Relaxed structures from a DFT study of these cases:
- bis(tert-butylimido)bis(dimethylamido)molybdenum adsorbed on a full inhibitor layer of bis(dimethylamino)dimethylsilane (bound by SiMe2(NMe2)2 → SiC6H17N2* + ½ H2; 2.0 per nm²) on bare Mo(110)
- the reaction [C6H17N2Si]* + Mo(NtBu)2(NMe2)2 → NMe2* + [C6H17N2Si]Mo(NtBu)2(NMe2)* (Mo(NtBu)2(NMe2)2 = bis(tert-butylimido)bis(dimethylamido)molybdenum) at a full inhibitor layer of bis(dimethylamino)dimethylsilane (bound by SiMe2(NMe2)2 → SiC6H17N2* + ½ H2; 2.0 per nm²) on bare Mo(110)
- the reaction Mo(NtBu)2(NMe2)2 → Mo(NtBu)2(NMe2)* + NMe2* (Mo(NtBu)2(NMe2)2 = bis(tert-butylimido)bis(dimethylamido)molybdenum) at a full inhibitor layer of bis(dimethylamino)dimethylsilane (bound by SiMe2(NMe2)2 → SiC6H17N2* + ½ H2; 2.0 per nm²) on bare Mo(110)
- the reaction Mo(NtBu)2(NMe2)2 → Mo(NtBu)(NMe2)2* + NtBu* (Mo(NtBu)2(NMe2)2 = bis(tert-butylimido)bis(dimethylamido)molybdenum) at a full inhibitor layer of bis(dimethylamino)dimethylsilane (bound by SiMe2(NMe2)2 → SiC6H17N2* + ½ H2; 2.0 per nm²) on bare Mo(110)
- bis(tert-butylimido)bis(dimethylamido)molybdenum adsorbed on a full inhibitor layer of bis(dimethylamino)dimethylsilane (bound by SiMe2(NMe2)2 → SiC6H17N2* + ½ H2; 2.0 per nm²), less one molecule per cell, on bare Mo(110)
- the reaction Mo(NtBu)2(NMe2)2 → Mo(NtBu)(NMe2)2* + NtBu* (Mo(NtBu)2(NMe2)2 = bis(tert-butylimido)bis(dimethylamido)molybdenum) at a full inhibitor layer of bis(dimethylamino)dimethylsilane (bound by SiMe2(NMe2)2 → SiC6H17N2* + ½ H2; 2.0 per nm²), less one molecule per cell, on bare Mo(110)

They can include metastable forms and reference structures, such as a clean host or a free molecule. Learned potentials proposed many of the starting structures, and made any amorphous part.

A slab (C30H81Mo89N10Si3), relaxed in r2SCAN+rVV10 with the first 44 atoms held:
213
Lattice="12.9631 0 0 -6.1003 11.8623 0 0 0 32.5" pbc="T T F"
Mo 6.482 0 6
Mo 9.15 0.539 6
Mo 11.819 1.078 6
Mo 1.525 1.618 6
Mo 4.194 2.157 6
Mo 6.863 2.696 6
Mo 9.532 3.235 6
Mo -0.762 3.774 6
Mo 1.906 4.314 6
Mo 4.575 4.853 6
Mo 7.244 5.392 6
Mo -3.05 5.931 6
Mo -0.381 6.47 6
Mo 2.288 7.01 6
Mo 4.957 7.549 6
Mo 7.625 8.088 6
Mo -2.669 8.627 6
Mo 0 9.166 6
Mo 2.669 9.706 6
Mo 5.338 10.245 6
Mo -4.957 10.784 6
Mo -2.288 11.323 6
Mo 0 0 8.223
Mo 2.669 0.539 8.223
Mo 5.338 1.078 8.223
Mo 8.007 1.618 8.223
Mo 10.676 2.157 8.223
Mo 0.381 2.696 8.223
Mo 3.05 3.235 8.223
Mo 5.719 3.774 8.223
Mo 8.388 4.314 8.223
Mo -1.906 4.853 8.223
Mo 0.763 5.392 8.223
Mo 3.431 5.931 8.223
Mo 6.1 6.47 8.223
Mo 8.769 7.01 8.223
Mo -1.525 7.549 8.223
Mo 1.144 8.088 8.223
Mo 3.813 8.627 8.223
Mo 6.482 9.166 8.223
Mo -3.813 9.706 8.223
Mo -1.144 10.245 8.223
Mo 1.525 10.784 8.223
Mo 4.194 11.323 8.223
Mo 6.872 2.688 10.43
Mo -0.381 6.457 10.445
Mo 2.261 7.022 10.422
Mo 5.36 10.237 10.44
Mo -4.972 10.796 10.436
Mo 6.479 0.003 10.459
Mo 9.164 0.545 10.476
Mo 11.813 1.077 10.467
Mo 1.545 1.627 10.466
Mo 4.201 2.158 10.459
Mo 9.519 3.231 10.479
Mo -0.788 3.76 10.462
Mo 1.91 4.32 10.471
Mo 4.56 4.849 10.455
Mo 7.255 5.404 10.476
Mo -3.045 5.943 10.477
Mo 4.942 7.542 10.467
Mo 7.633 8.097 10.475
Mo -2.677 8.619 10.483
Mo -0.008 9.163 10.461
Mo 2.67 9.715 10.457
Mo -2.288 11.311 10.461
Mo 5.651 3.8 12.542
Mo 2.68 0.568 12.562
Mo 5.328 1.092 12.585
Mo 7.979 1.646 12.629
Mo 0.37 2.693 12.562
Mo 8.409 4.344 12.587
Mo -1.927 4.826 12.589
Mo 0.805 5.37 12.551
Mo 3.46 5.908 12.623
Mo 6.117 6.521 12.622
Mo -1.493 7.504 12.649
Mo 1.168 8.052 12.56
Mo 3.813 8.606 12.564
Mo 6.487 9.181 12.572
Mo -3.756 9.706 12.638
Mo -1.151 10.294 12.638
Mo 1.539 10.714 12.624
Mo 4.153 11.326 12.608
Mo 6.863 11.853 12.583
Mo 10.724 2.115 12.754
Mo 2.985 3.194 12.756
Mo 8.711 7.043 12.756
C 4.949 5.344 14.318
H 5.571 4.367 14.427
C -2.654 10.023 14.631
C 3.093 10.91 14.579
H 5.678 6.111 14.71
H -1.554 10.279 14.721
H 2 10.63 14.688
H -2.321 5.499 14.947
H 5.85 1.624 15.046
N 7.932 1.662 15.026
H 0.807 3.037 15.018
H 8.801 3.581 14.967
N -1.408 7.402 15.045
H 5.688 11.467 14.972
H 7.73 9.538 15.081
H 3.586 10.082 15.105
H -0.073 0.977 15.192
N 10.836 1.503 15.239
H -0.574 5.491 15.2
H 0.696 7.362 15.158
N 8.623 7.6 15.247
H 3.721 7.661 15.154
H 6.589 8.191 15.207
H -3.126 10.862 15.16
H 6.58 0.039 15.327
N 2.84 3.492 15.254
H 7.06 3.548 15.259
H 1.167 4.764 15.27
H -0.004 8.979 15.352
C 11.935 0.545 15.521
Si 9.305 0.626 15.512
H 2.479 1.438 15.469
C 8 3.052 15.498
C -1.498 6 15.473
Si -2.782 8.435 15.546
C 6.674 1.101 15.553
H 4.171 1.886 15.626
C 1.433 3.752 15.569
C -0.139 7.926 15.602
C 7.551 8.575 15.574
Si 3.899 4.869 15.761
H 7.329 6.059 15.84
C 3.162 2.193 15.872
H -0.911 3.066 15.933
H 9.022 5.603 15.866
H 10.343 3.428 16.013
C 8.335 6.413 16.076
C 11.075 2.643 16.152
C 3.396 7.548 16.194
N 2.987 6.177 16.441
H 2.553 8.233 16.352
H 12.004 0.326 16.598
H 6.582 1.265 16.638
H 8.163 3.117 16.587
H 1.226 3.625 16.646
H -1.643 5.901 16.563
H -0.104 7.792 16.693
H 7.475 8.73 16.661
H 5.571 3.346 16.907
H 4.213 7.871 16.86
H 3.044 2.232 16.961
H 8.372 6.655 17.149
H 11.065 2.314 17.201
C 4.972 4.217 17.168
C 9.12 0.383 17.367
C -2.637 8.619 17.419
H 5.661 5.013 17.473
H 1.268 0.847 17.557
H 2.236 11.507 17.557
H -3.451 11.596 17.582
H -1.824 9.307 17.667
H 10.036 0.018 17.84
C 2.454 6.026 17.783
H -3.55 9.038 17.849
H 8.841 1.299 17.891
H 1.571 6.663 17.916
H -2.437 7.674 17.934
H 4.378 3.95 18.047
H 2.15 4.996 17.977
H -5.076 11.019 18.006
C 1.713 0 18.081
H 5.279 9.925 18.151
H 3.186 6.308 18.558
H -1.591 4.067 18.736
H 5.455 8.306 18.851
C 5.596 9.374 19.04
H 3.9 1.27 19.18
H 2.542 2.413 19.172
H 9.29 3.062 19.228
H 6.659 9.562 19.203
H 2.94 10.073 19.173
H -0.086 3.406 19.413
C 1.957 0.359 19.549
C -1.134 3.614 19.629
C 2.95 1.524 19.658
H 3.131 8.468 19.898
H -2.644 10.69 19.905
N 11.135 2.393 19.989
C 3.302 9.536 20.049
N 0.712 0.783 20.132
C 9.709 2.599 20.135
H -4.305 10.175 20.248
H 9.2 1.649 20.301
C 4.793 9.812 20.268
C -3.604 11.01 20.317
H -1.18 4.365 20.432
N 4.986 11.222 20.513
H 3.139 1.764 20.706
Mo 12.044 0.819 20.768
H 2.726 9.863 20.917
H 9.478 3.27 20.976
H 5.156 7.967 21.357
H -3.47 11.26 21.371
C 5.287 9.043 21.501
H 6.345 9.25 21.676
H 4.726 9.345 22.387
H 1.104 1.984 22.648
N 12.219 0.994 22.718
H 10.423 0.005 23.155
C 0.398 1.594 23.379
C 11.268 0.458 23.67
H 0.917 0.858 24.01
H 0.084 2.421 24.03
H 10.887 1.248 24.332
H 5.638 11.557 24.307

A slab (C30H81Mo89N10Si3), relaxed in r2SCAN+rVV10 with the first 44 atoms held:
213
Lattice="12.9631 0 0 -6.1003 11.8623 0 0 0 32.5" pbc="T T F"
Mo 6.482 0 6
Mo 9.15 0.539 6
Mo 11.819 1.078 6
Mo 1.525 1.618 6
Mo 4.194 2.157 6
Mo 6.863 2.696 6
Mo 9.532 3.235 6
Mo -0.762 3.774 6
Mo 1.906 4.314 6
Mo 4.575 4.853 6
Mo 7.244 5.392 6
Mo -3.05 5.931 6
Mo -0.381 6.47 6
Mo 2.288 7.01 6
Mo 4.957 7.549 6
Mo 7.625 8.088 6
Mo -2.669 8.627 6
Mo 0 9.166 6
Mo 2.669 9.706 6
Mo 5.338 10.245 6
Mo -4.957 10.784 6
Mo -2.288 11.323 6
Mo 0 0 8.223
Mo 2.669 0.539 8.223
Mo 5.338 1.078 8.223
Mo 8.007 1.618 8.223
Mo 10.676 2.157 8.223
Mo 0.381 2.696 8.223
Mo 3.05 3.235 8.223
Mo 5.719 3.774 8.223
Mo 8.388 4.314 8.223
Mo -1.906 4.853 8.223
Mo 0.763 5.392 8.223
Mo 3.431 5.931 8.223
Mo 6.1 6.47 8.223
Mo 8.769 7.01 8.223
Mo -1.525 7.549 8.223
Mo 1.144 8.088 8.223
Mo 3.813 8.627 8.223
Mo 6.482 9.166 8.223
Mo -3.813 9.706 8.223
Mo -1.144 10.245 8.223
Mo 1.525 10.784 8.223
Mo 4.194 11.323 8.223
Mo 6.87 2.688 10.431
Mo -0.38 6.456 10.447
Mo 2.261 7.022 10.423
Mo 5.36 10.237 10.439
Mo -4.972 10.797 10.438
Mo 6.479 0.003 10.462
Mo 9.164 0.545 10.476
Mo 11.813 1.075 10.467
Mo 1.544 1.627 10.466
Mo 4.201 2.158 10.459
Mo 9.519 3.231 10.481
Mo -0.789 3.76 10.463
Mo 1.91 4.32 10.472
Mo 4.559 4.85 10.456
Mo 7.256 5.404 10.476
Mo -3.045 5.943 10.48
Mo 4.943 7.542 10.467
Mo 7.634 8.099 10.474
Mo -2.677 8.619 10.482
Mo -0.009 9.163 10.462
Mo 2.67 9.714 10.458
Mo -2.288 11.312 10.462
Mo 5.65 3.8 12.542
Mo 2.68 0.572 12.563
Mo 5.326 1.094 12.586
Mo 7.979 1.647 12.63
Mo 0.369 2.692 12.56
Mo 8.408 4.343 12.588
Mo -1.927 4.825 12.591
Mo 0.805 5.372 12.551
Mo 3.459 5.911 12.623
Mo 6.116 6.523 12.62
Mo -1.495 7.506 12.649
Mo 1.167 8.054 12.56
Mo 3.813 8.606 12.564
Mo 6.487 9.182 12.571
Mo -3.757 9.706 12.638
Mo -1.155 10.295 12.639
Mo 1.54 10.714 12.625
Mo 4.154 11.327 12.607
Mo 6.861 11.852 12.583
Mo 10.719 2.114 12.754
Mo 2.986 3.194 12.756
Mo 8.713 7.045 12.756
C 4.953 5.349 14.32
H 5.576 4.374 14.427
C -2.657 10.026 14.634
C 3.094 10.915 14.58
H 5.681 6.117 14.711
H -1.558 10.283 14.723
H 2.001 10.633 14.689
H -2.324 5.507 14.939
N 7.925 1.663 15.024
H 0.804 3.061 15.019
H 8.793 3.582 14.956
N -1.407 7.408 15.042
H 5.69 11.478 14.961
H 5.843 1.622 15.054
H 0.698 7.374 15.148
H 7.73 9.535 15.092
H 3.589 10.089 15.108
H -0.075 0.99 15.192
N 10.834 1.512 15.225
H 1.177 4.79 15.235
H -0.576 5.494 15.192
N 8.624 7.597 15.246
H 3.73 7.668 15.156
H 6.589 8.189 15.211
H -3.131 10.865 15.162
H 6.577 0.038 15.329
N 2.839 3.506 15.252
H 7.053 3.55 15.256
H -0.008 8.987 15.355
Si 9.303 0.633 15.508
C 11.933 0.555 15.514
H 2.455 1.456 15.474
C 7.993 3.054 15.493
C -1.498 6.005 15.467
Si -2.783 8.436 15.546
C 6.67 1.1 15.556
H 4.151 1.886 15.636
C 1.434 3.782 15.558
C -0.139 7.931 15.598
C 7.551 8.57 15.579
Si 3.906 4.875 15.766
H 9.018 5.596 15.848
H 7.328 6.06 15.846
C 3.145 2.206 15.877
H -0.912 3.079 15.904
H 10.342 3.442 15.99
C 11.075 2.657 16.13
C 8.338 6.408 16.072
C 3.406 7.558 16.198
H 2.561 8.241 16.352
N 3.005 6.187 16.451
H 11.994 0.334 16.59
H 6.582 1.262 16.641
H 8.162 3.123 16.58
H 1.221 3.681 16.636
H -1.643 5.903 16.556
H -0.1 7.791 16.688
H 7.475 8.719 16.668
H 5.561 3.33 16.909
H 4.223 7.888 16.861
H 3.023 2.251 16.966
H 8.389 6.641 17.146
H 11.071 2.334 17.181
C 4.976 4.211 17.169
C 9.122 0.398 17.365
C -2.638 8.611 17.42
H 5.678 4.999 17.467
H 1.314 0.841 17.579
H 2.269 11.489 17.551
H -3.428 11.56 17.574
H -1.826 9.298 17.672
H 10.048 0.078 17.85
C 2.467 6.041 17.791
H 8.795 1.303 17.88
H 1.568 6.659 17.912
H -2.436 7.663 17.927
H -3.552 9.023 17.853
H 2.184 5.006 17.996
H -5.06 11.017 18.016
H 4.383 3.958 18.051
C -4.351 11.843 18.088
H 5.177 10.012 18.21
H -1.242 4.134 18.537
H 3.187 6.349 18.567
H 9.539 3.246 18.986
H 5.374 8.42 18.964
C 5.529 9.493 19.105
H 4.001 1.149 19.172
H 2.697 2.352 19.184
H 6.598 9.681 19.217
H 2.885 10.246 19.339
H 0.18 3.449 19.353
C -0.872 3.707 19.481
C 2.022 0.324 19.557
C 3.068 1.442 19.661
N 11.324 2.534 19.847
C 9.908 2.82 19.933
H -2.646 10.592 19.903
N 0.8 0.806 20.142
H 9.344 1.91 20.142
H 3.094 8.653 20.085
H -0.944 4.498 20.243
C 3.282 9.723 20.208
H -4.325 10.146 20.251
C -3.59 10.951 20.319
C 4.786 9.985 20.351
N 5.007 11.4 20.537
Mo 12.126 0.962 20.743
H 3.278 1.668 20.708
H 9.69 3.554 20.723
H 2.751 10.071 21.095
H -3.441 11.192 21.373
H 5.158 8.173 21.494
C 5.322 9.25 21.588
H 6.391 9.437 21.701
H 4.815 9.602 22.488
H 1.179 2.172 22.59
N 12.262 1.249 22.683
H 10.431 0.337 23.141
C 0.454 1.837 23.33
C 11.285 0.785 23.647
H 0.164 2.7 23.945
H 0.945 1.11 23.995
H 11.724 0.036 24.323
H 10.923 1.615 24.268

A slab (C30H81Mo89N10Si3), relaxed in r2SCAN+rVV10 with the first 44 atoms held:
213
Lattice="12.9631 0 0 -6.1003 11.8623 0 0 0 32.5" pbc="T T F"
Mo 6.482 0 6
Mo 9.15 0.539 6
Mo 11.819 1.078 6
Mo 1.525 1.618 6
Mo 4.194 2.157 6
Mo 6.863 2.696 6
Mo 9.532 3.235 6
Mo -0.762 3.774 6
Mo 1.906 4.314 6
Mo 4.575 4.853 6
Mo 7.244 5.392 6
Mo -3.05 5.931 6
Mo -0.381 6.47 6
Mo 2.288 7.01 6
Mo 4.957 7.549 6
Mo 7.625 8.088 6
Mo -2.669 8.627 6
Mo 0 9.166 6
Mo 2.669 9.706 6
Mo 5.338 10.245 6
Mo -4.957 10.784 6
Mo -2.288 11.323 6
Mo 0 0 8.223
Mo 2.669 0.539 8.223
Mo 5.338 1.078 8.223
Mo 8.007 1.618 8.223
Mo 10.676 2.157 8.223
Mo 0.381 2.696 8.223
Mo 3.05 3.235 8.223
Mo 5.719 3.774 8.223
Mo 8.388 4.314 8.223
Mo -1.906 4.853 8.223
Mo 0.763 5.392 8.223
Mo 3.431 5.931 8.223
Mo 6.1 6.47 8.223
Mo 8.769 7.01 8.223
Mo -1.525 7.549 8.223
Mo 1.144 8.088 8.223
Mo 3.813 8.627 8.223
Mo 6.482 9.166 8.223
Mo -3.813 9.706 8.223
Mo -1.144 10.245 8.223
Mo 1.525 10.784 8.223
Mo 4.194 11.323 8.223
Mo 6.483 0.028 10.448
Mo 4.198 2.162 10.45
Mo -0.768 3.767 10.432
Mo -0.383 6.464 10.438
Mo 2.282 7.018 10.435
Mo -0.004 9.17 10.45
Mo 5.35 10.246 10.448
Mo -4.966 10.781 10.443
Mo 9.143 0.536 10.464
Mo 11.812 1.064 10.461
Mo 1.531 1.61 10.452
Mo 6.866 2.709 10.46
Mo 9.515 3.223 10.457
Mo 1.901 4.313 10.46
Mo 4.588 4.87 10.498
Mo 7.263 5.402 10.486
Mo -3.038 5.936 10.467
Mo 4.951 7.533 10.495
Mo 7.621 8.067 10.501
Mo -2.682 8.619 10.484
Mo 2.687 9.711 10.453
Mo -2.289 11.32 10.461
Mo 10.649 2.135 12.546
Mo 0.774 5.351 12.522
Mo 3.781 8.629 12.545
Mo 2.683 0.576 12.564
Mo 5.344 1.101 12.563
Mo 0.365 2.701 12.613
Mo 3.012 3.204 12.649
Mo 5.674 3.817 12.624
Mo 8.387 4.355 12.577
Mo -1.923 4.822 12.566
Mo 3.416 5.882 12.64
Mo -1.451 7.472 12.62
Mo 1.155 8.061 12.554
Mo 6.504 9.203 12.559
Mo -3.74 9.693 12.633
Mo -1.143 10.307 12.608
Mo 1.526 10.772 12.584
Mo 6.848 11.835 12.568
Mo 8.015 1.637 12.71
Mo 4.157 11.359 12.679
Mo 8.781 7.026 12.787
Mo 6.085 6.529 12.876
C 3.718 4.193 14.504
H 1.827 10.557 14.53
C 2.964 10.738 14.518
H 0.074 1.893 14.565
C -2.453 9.972 14.59
H 4.809 4.049 14.715
H 3.555 5.298 14.661
H -1.455 10.481 14.709
H 1.815 0.406 14.792
N 5.541 6.749 14.845
H 5.105 8.823 14.848
H 1.079 7.729 14.862
H -1.573 5.398 15.032
N -1.021 7.456 14.959
H 3.294 9.799 14.982
H 8.754 3.744 15.082
H 3.696 7.776 15.112
H 0.139 9.241 15.066
H 8.042 9.462 15.14
H -3.094 10.694 15.096
N 8.309 1.691 15.22
H 0.159 5.731 15.196
N 9.025 7.559 15.198
H 10.179 2.702 15.255
H 6.579 2.877 15.328
C 4.772 7.892 15.326
H 0.137 3.496 15.448
H 7.005 8.061 15.392
C 0.197 8.194 15.355
H 5.549 10.962 15.404
H 6.282 1.149 15.5
C 0.353 2.433 15.53
C -0.841 6.085 15.47
Si -2.421 8.408 15.536
C 9.147 2.85 15.58
H 8.089 5.713 15.55
H 6.339 4.991 15.698
C 7.958 8.499 15.652
C 2.098 0.824 15.796
C 6.967 1.956 15.77
Si 8.989 0.132 15.862
H 3.17 0.701 15.933
N 1.718 2.199 15.873
H 9.792 5.722 15.946
Si 2.89 3.466 16.043
C 5.779 5.881 15.981
C 8.882 6.311 15.982
H 2.55 6.461 16.012
H -0.36 1.98 16.233
H 4.84 5.561 16.444
H 4.88 8.031 16.415
H 0.378 8.12 16.434
H 1.577 0.195 16.529
C 5.479 11.267 16.454
N 10.516 0.378 16.634
H -0.92 6.041 16.567
H 9.137 3.037 16.664
H 7.986 8.653 16.742
H 6.44 11.708 16.733
H 4.697 1.876 16.815
H 6.329 6.42 16.778
H 0.708 11.119 16.764
H 6.99 2.069 16.861
N 1.955 4.663 16.898
C 2.332 6.056 16.998
H 8.635 6.534 17.028
H 5.352 10.37 17.084
C 4.174 2.747 17.206
C 1.695 11.35 17.172
H 1.496 6.63 17.414
C -2.226 8.578 17.395
H 4.928 3.492 17.47
H -1.565 9.416 17.634
H 2.12 10.416 17.554
H 3.198 6.243 17.651
H -1.803 7.684 17.861
H -3.184 8.765 17.887
H 7.651 0.153 18.027
C 10.541 0.942 17.973
H 11.452 1.538 18.128
H 9.687 1.599 18.143
H 3.67 2.437 18.127
H 1.022 3.168 18.052
C 1.319 4.214 18.13
H 0.422 4.814 18.331
H 8.011 4.056 18.402
H -3.877 10.899 18.51
H 9.893 5.712 18.72
H 10.523 0.163 18.75
H -5.352 11.823 18.841
H 1.981 4.313 19.003
Mo 6.483 7.782 19.303
C -4.472 11.364 19.298
H 2.791 8.724 19.354
C 7.946 3.974 19.49
H 4.257 9.717 19.473
N 7.386 6.306 19.612
H 6.927 3.681 19.747
N 4.563 7.657 19.738
N 7.249 9.324 19.678
H 2.228 0.285 19.769
H 8.632 3.192 19.829
C 9.744 5.694 19.802
H 2.905 6.374 19.929
C 3.746 8.847 19.885
C 8.295 5.322 20.134
H 4.491 5.597 20.133
H -2.526 4.967 20.234
H -2.987 6.684 20.198
H -3.05 9.203 20.202
C 3.918 6.502 20.333
C -4.904 10.318 20.332
H 3.514 9.047 20.941
C -3.671 9.669 20.968
H 6.325 11.452 20.962
H 3.822 6.623 21.421
C 7.204 10.989 21.414
H -3.071 10.412 21.499
C 8.113 5.244 21.653
H -3.982 8.897 21.675
H 7.077 4.999 21.895
H -5.188 11.759 21.939
H 8.766 4.481 22.083
H 8.35 6.208 22.106
H 6.867 10.245 22.138

A slab (C30H81Mo89N10Si3), relaxed in r2SCAN+rVV10 with the first 44 atoms held:
213
Lattice="12.9631 0 0 -6.1003 11.8623 0 0 0 32.5" pbc="T T F"
Mo 6.482 0 6
Mo 9.15 0.539 6
Mo 11.819 1.078 6
Mo 1.525 1.618 6
Mo 4.194 2.157 6
Mo 6.863 2.696 6
Mo 9.532 3.235 6
Mo -0.762 3.774 6
Mo 1.906 4.314 6
Mo 4.575 4.853 6
Mo 7.244 5.392 6
Mo -3.05 5.931 6
Mo -0.381 6.47 6
Mo 2.288 7.01 6
Mo 4.957 7.549 6
Mo 7.625 8.088 6
Mo -2.669 8.627 6
Mo 0 9.166 6
Mo 2.669 9.706 6
Mo 5.338 10.245 6
Mo -4.957 10.784 6
Mo -2.288 11.323 6
Mo 0 0 8.223
Mo 2.669 0.539 8.223
Mo 5.338 1.078 8.223
Mo 8.007 1.618 8.223
Mo 10.676 2.157 8.223
Mo 0.381 2.696 8.223
Mo 3.05 3.235 8.223
Mo 5.719 3.774 8.223
Mo 8.388 4.314 8.223
Mo -1.906 4.853 8.223
Mo 0.763 5.392 8.223
Mo 3.431 5.931 8.223
Mo 6.1 6.47 8.223
Mo 8.769 7.01 8.223
Mo -1.525 7.549 8.223
Mo 1.144 8.088 8.223
Mo 3.813 8.627 8.223
Mo 6.482 9.166 8.223
Mo -3.813 9.706 8.223
Mo -1.144 10.245 8.223
Mo 1.525 10.784 8.223
Mo 4.194 11.323 8.223
Mo 6.484 0.009 10.445
Mo 4.212 2.142 10.405
Mo 6.861 2.709 10.448
Mo -0.395 6.47 10.422
Mo 5.346 10.251 10.444
Mo -4.975 10.791 10.437
Mo -2.296 11.314 10.444
Mo 9.135 0.531 10.476
Mo 11.822 1.088 10.487
Mo 1.536 1.623 10.481
Mo 9.52 3.222 10.471
Mo -0.763 3.774 10.461
Mo 1.909 4.3 10.467
Mo 4.579 4.861 10.494
Mo 7.273 5.41 10.462
Mo -3.036 5.939 10.458
Mo 2.267 6.989 10.457
Mo 4.937 7.529 10.487
Mo 7.623 8.082 10.478
Mo -2.685 8.622 10.467
Mo 0.003 9.165 10.458
Mo 2.674 9.707 10.462
Mo 2.696 0.566 12.547
Mo 5.34 1.108 12.536
Mo 8.407 4.366 12.549
Mo 0.8 5.305 12.544
Mo 3.782 8.616 12.522
Mo 10.669 2.164 12.587
Mo 3.033 3.268 12.616
Mo 5.729 3.765 12.558
Mo -1.903 4.837 12.589
Mo -1.48 7.514 12.608
Mo 1.143 8.06 12.559
Mo 6.496 9.191 12.58
Mo -3.765 9.719 12.603
Mo -1.145 10.31 12.594
Mo 4.167 11.337 12.64
Mo 6.844 11.839 12.579
Mo 7.968 1.62 12.728
Mo 6.067 6.508 12.698
Mo 8.726 7.043 12.743
Mo 1.536 10.783 12.672
Mo 0.355 2.598 12.781
Mo 3.473 5.908 12.786
C 2.232 4.549 14.398
H 1.126 4.851 14.482
N 4.839 6.311 14.536
C -2.644 10.103 14.557
H -1.532 10.305 14.626
C 2.733 10.792 14.606
H 3.835 11.059 14.672
H 2.748 5.426 14.835
H 4.443 8.385 14.833
H 5.234 4.262 14.897
H -2.141 5.574 14.945
H 6.695 8.24 14.898
H 10.244 1.503 15.028
H 9.676 3.192 14.995
N -1.338 7.537 14.97
H 0.768 7.551 15.027
H 2.723 9.768 15.009
H 1.548 0.407 15.09
H 3.95 1.598 15.101
N 8.168 1.717 15.13
N 8.712 7.645 15.079
H 7.828 9.602 15.081
H -3.036 10.947 15.137
H 12.744 0.404 15.223
N 0.661 2.325 15.248
H -0.406 5.709 15.247
H 0.03 9.157 15.183
H 7.405 3.657 15.361
C 5.054 5.191 15.45
C 4.434 7.435 15.389
C 7.605 8.583 15.412
C 9.509 2.206 15.45
H 6.2 2.372 15.494
H 7.443 6.044 15.477
C -1.371 6.157 15.466
C -0.073 8.113 15.475
Si -2.745 8.519 15.485
H -0.464 11.772 15.517
C 0.703 0.891 15.58
H 9.134 5.622 15.634
Si 2.168 3.228 15.711
H 11.613 2.344 15.767
C 7.218 2.653 15.752
H -0.609 3.932 15.796
C 8.408 6.404 15.829
H 3.424 7.277 15.8
Si 8.074 0.045 15.863
C 3.547 2.01 16.031
C -0.458 2.885 16.029
H 4.18 5.017 16.094
H 5.891 5.374 16.134
H 5.116 7.561 16.245
C 0.203 11.649 16.371
H 9.675 2.276 16.535
H -1.551 6.107 16.549
H 7.401 8.577 16.501
H 4.654 11.006 16.478
H 4.351 2.526 16.56
H 1.38 5.888 16.602
H 0.004 8.016 16.567
H 0.771 0.723 16.665
H 3.219 1.179 16.659
H 7.331 2.68 16.848
H 0.071 10.646 16.782
H 8.339 6.602 16.914
H 5.991 0.497 17.138
H -0.294 2.776 17.109
N 1.968 3.987 17.269
C -2.664 8.706 17.343
N 2.899 11.818 17.332
C 4.318 11.521 17.38
H 11.03 0.568 17.5
C 1.32 5.26 17.491
H -1.881 9.415 17.625
H -3.613 9.082 17.736
H 0.259 5.15 17.766
H -2.479 7.766 17.871
H 9.088 4.146 18.233
H -2.627 5.399 18.206
H 4.546 10.869 18.233
H 4.028 5.335 18.265
H 1.81 5.797 18.313
H 3.341 7.765 18.305
H 2.491 2.253 18.354
C 1.986 3.207 18.496
C 8.566 0.534 18.592
H 7.496 0.738 18.591
H -4.27 11.144 18.564
H 9.089 1.478 18.815
C 9.846 4.654 18.835
H 0.97 2.998 18.867
H -5.915 11.688 18.941
H 5.555 4.892 19.054
C 4.69 5.552 19.114
N 5.108 6.941 19.111
H 10.593 3.922 19.156
Mo 6.989 7.492 19.243
C 3.976 7.841 19.201
H 2.51 3.752 19.289
H 4.317 8.871 19.295
C -4.942 11.44 19.373
H 2.675 11.709 19.422
N 8.166 6.219 19.569
N 7.303 9.16 19.726
H 1.565 0.469 19.858
H 4.137 5.319 20.037
C 9.192 5.335 20.046
H 3.349 7.601 20.072
H -2.274 6.891 20.218
H -3.046 9.615 20.194
H 7.804 3.701 20.367
C -5.091 10.301 20.39
C -2.715 6.109 20.839
C 8.541 4.269 20.938
C -3.723 9.949 20.982
H 5.941 10.999 21.081
H -1.919 5.443 21.186
H 9.291 3.576 21.328
C 6.912 10.735 21.505
H -3.28 10.813 21.485
H -3.175 6.586 21.705
H -3.829 9.137 21.703
H 8.031 4.746 21.776
H -5.656 11.599 22.044
H 6.767 9.916 22.21
